Relaxed crystal structures

Cd2AuAlTe4 (I-42m), relaxed in r2SCAN+rVV10:
{"group": "I-42m", "cell": {"a": 6.364, "c": 12.635}, "sites": [["Cd", "4d", 0, 0.5, 0.25], ["Au", "2a", 0, 0, 0], ["Al", "2b", 0, 0, 0.5], ["Te", "8i", 0.2579, 0.2579, 0.1166]]}

AgZn2GaTe4 (I-4), relaxed in r2SCAN+rVV10:
{"group": "I-4", "cell": {"a": 6.146, "c": 12.329}, "sites": [["Ag", "2a", 0, 0, 0], ["Zn", "2b", 0, 0, 0.5], ["Zn", "2c", 0, 0.5, 0.25], ["Ga", "2d", 0, 0.5, 0.75], ["Te", "8g", 0.2591, 0.2569, 0.1275]]}

AgZn2InTe4 (Pmn21), relaxed in r2SCAN+rVV10:
{"group": "Pmn2_1", "cell": {"a": 8.81, "b": 7.648, "c": 7.284}, "sites": [["Zn", "4b", 0.2503, 0.3378, 0], ["Ag", "2a", 0, 0.838, 0.0075], ["In", "2a", 0, 0.1735, 0.5012], ["Te", "4b", 0.2552, 0.3438, 0.363], ["Te", "2a", 0, 0.8239, 0.3856], ["Te", "2a", 0, 0.1802, 0.8864]]}

AgZn2GaTe4 (Pmn21), relaxed in r2SCAN+rVV10:
{"group": "Pmn2_1", "cell": {"a": 8.716, "b": 7.468, "c": 7.156}, "sites": [["Zn", "4b", 0.2516, 0.3339, 0], ["Ag", "2a", 0, 0.841, 0.0048], ["Ga", "2a", 0, 0.1765, 0.4987], ["Te", "4b", 0.2444, 0.3366, 0.3692], ["Te", "2a", 0, 0.8405, 0.3893], ["Te", "2a", 0, 0.186, 0.8665]]}

AgZn2GaTe4 (P-42m), relaxed in r2SCAN+rVV10:
{"group": "P-42m", "cell": {"a": 6.186, "c": 6.09}, "sites": [["Ag", "1a", 0, 0, 0], ["Ga", "1d", 0.5, 0.5, 0], ["Zn", "2f", 0.5, 0, 0.5], ["Te", "4n", 0.2548, 0.2548, 0.255]]}
